Relaxed structures: InP/In0.0625Al0.375Ga0.5625As on InP(110)

Each layer is strained to the substrate's lattice, and an alloy is one quasirandom cell.

Bulk In0.0625Al0.375Ga0.5625As, strained in its (110) plane (6 Al, 16 As, 9 Ga and 1 In atoms), relaxed in r2SCAN+rVV10:
32
Lattice="8.3226 0 0 0 11.77 0 0 0 7.9038" pbc="T T T"
As 2.082 4.436 0.987
As 6.24 4.434 0.985
Al 4.162 5.865 0.988
Al 8.32 5.865 0.988
As 2.178 10.229 0.983
As 6.149 10.229 0.988
In 0.001 11.73 0.987
Ga 4.164 11.743 0.991
As 4.161 1.488 2.963
As 0.003 1.575 3.04
Al 2.094 2.953 2.976
Ga 6.231 2.95 2.981
As 0 7.373 2.959
As 4.161 7.35 2.974
Ga 2.097 8.794 2.986
Ga 6.225 8.787 2.986
Ga 8.32 0.003 4.937
As 6.228 4.449 4.948
As 2.095 4.451 4.94
Ga 4.163 5.868 4.938
Ga 8.321 5.878 4.938
As 2.076 10.321 4.944
As 6.245 10.318 4.94
Ga 4.162 11.753 4.938
As 0 1.577 6.835
As 4.16 1.487 6.918
Al 2.093 2.948 6.903
Al 6.228 2.94 6.906
As 0.001 7.374 6.92
As 4.16 7.35 6.904
Al 2.098 8.786 6.894
Ga 6.225 8.786 6.895

A superlattice of the two layers (12 Al, 32 As, 18 Ga, 34 In and 32 P atoms), relaxed in r2SCAN:
128
Lattice="8.3226 0 0 0 11.77 0 0 0 32.4528" pbc="T T T"
P 2.082 4.319 0.976
P 6.24 4.319 0.976
In 4.162 5.822 1.022
In 8.321 5.819 1.017
P 2.08 10.206 0.976
P 6.242 10.205 0.975
In 4.162 11.705 1.017
In 8.321 11.701 1.036
P 4.161 1.383 3.114
P 8.322 1.387 3.123
In 2.081 2.862 3.084
In 6.24 2.862 3.085
P 4.161 7.269 3.116
P 8.322 7.268 3.113
In 2.08 8.746 3.081
In 6.241 8.746 3.079
P 2.08 4.329 5.174
P 6.241 4.329 5.174
In 4.16 5.803 5.197
In 8.322 5.803 5.198
P 2.08 10.212 5.173
P 6.241 10.211 5.172
In 4.161 11.687 5.198
In 8.322 11.687 5.197
P 4.16 1.387 7.282
P 8.322 1.392 7.27
In 2.081 2.863 7.262
In 6.24 2.863 7.262
P 4.16 7.272 7.277
P 8.322 7.272 7.282
In 2.08 8.745 7.261
In 6.241 8.745 7.261
P 2.081 4.331 9.348
P 6.24 4.331 9.347
P 2.08 10.216 9.345
P 6.241 10.216 9.345
In 8.322 11.687 9.344
In 4.16 5.806 9.362
In 8.322 5.804 9.37
In 4.16 11.689 9.369
P -0.001 1.382 11.423
In 2.081 2.855 11.426
In 6.241 2.855 11.426
P 4.161 7.282 11.443
In 2.078 8.751 11.431
In 6.243 8.751 11.43
P 4.161 1.378 11.465
P -0.001 7.273 11.459
P 2.087 4.334 13.499
P 6.236 4.334 13.499
In 0 5.802 13.549
In 4.161 5.802 13.518
P 2.08 10.206 13.524
P 6.242 10.207 13.523
In 0 11.689 13.508
In 4.161 11.687 13.566
P 0 1.458 15.535
In 2.1 2.901 15.603
In 6.222 2.9 15.603
P 4.162 7.212 15.648
In 2.098 8.723 15.599
In 6.225 8.725 15.598
P 4.161 1.371 15.68
P 8.322 7.247 15.67
In -0.001 0.032 17.623
Al 0.001 5.93 17.637
Al 4.161 5.924 17.634
Ga 4.163 0.043 17.651
As 2.081 4.536 17.695
As 6.242 4.536 17.692
As 2.179 10.328 17.688
As 6.145 10.328 17.688
As 4.16 1.577 19.61
Al 2.094 3.032 19.65
As 4.161 7.431 19.612
As 0.001 7.457 19.599
As 0.003 1.657 19.677
Ga 6.231 3.03 19.653
Ga 2.098 8.871 19.66
Ga 6.226 8.866 19.659
Ga 4.163 0.065 21.585
Ga 8.322 0.083 21.582
As 2.093 4.531 21.608
As 6.231 4.531 21.615
Ga 4.163 5.948 21.582
Ga -0.001 5.96 21.582
As 2.078 10.402 21.612
As 6.244 10.398 21.607
As 0.001 1.655 23.487
As 4.162 1.57 23.564
Al 2.094 3.027 23.567
Al 6.23 3.02 23.569
As 4.16 7.429 23.554
As 0.003 7.454 23.566
Al 2.099 8.865 23.558
Ga 6.225 8.866 23.559
Ga 4.164 0.057 25.541
As 6.242 4.515 25.55
Al 0 5.944 25.534
Al 4.163 5.94 25.538
As 2.179 10.31 25.55
In 0.003 0.043 25.555
As 2.082 4.516 25.554
As 6.15 10.312 25.555
As 4.16 1.578 27.505
Al 2.095 3.042 27.55
As 4.162 7.422 27.524
As 0.001 7.454 27.499
Ga 6.224 8.864 27.549
As 0.004 1.664 27.614
Ga 6.229 3.04 27.552
Ga 2.1 8.87 27.55
Ga 0 0.081 29.502
Ga 4.162 0.07 29.468
As 2.087 4.533 29.526
As 6.237 4.533 29.531
Ga 4.163 5.955 29.5
Ga 8.321 5.962 29.474
As 2.079 10.41 29.504
As 6.244 10.408 29.498
As 0 1.6 31.446
As 4.161 1.601 31.409
As 0.002 7.489 31.413
As 4.159 7.496 31.422
Al 2.08 2.995 31.472
Al 6.242 2.991 31.473
Al 2.079 8.891 31.465
Ga 6.243 8.888 31.46
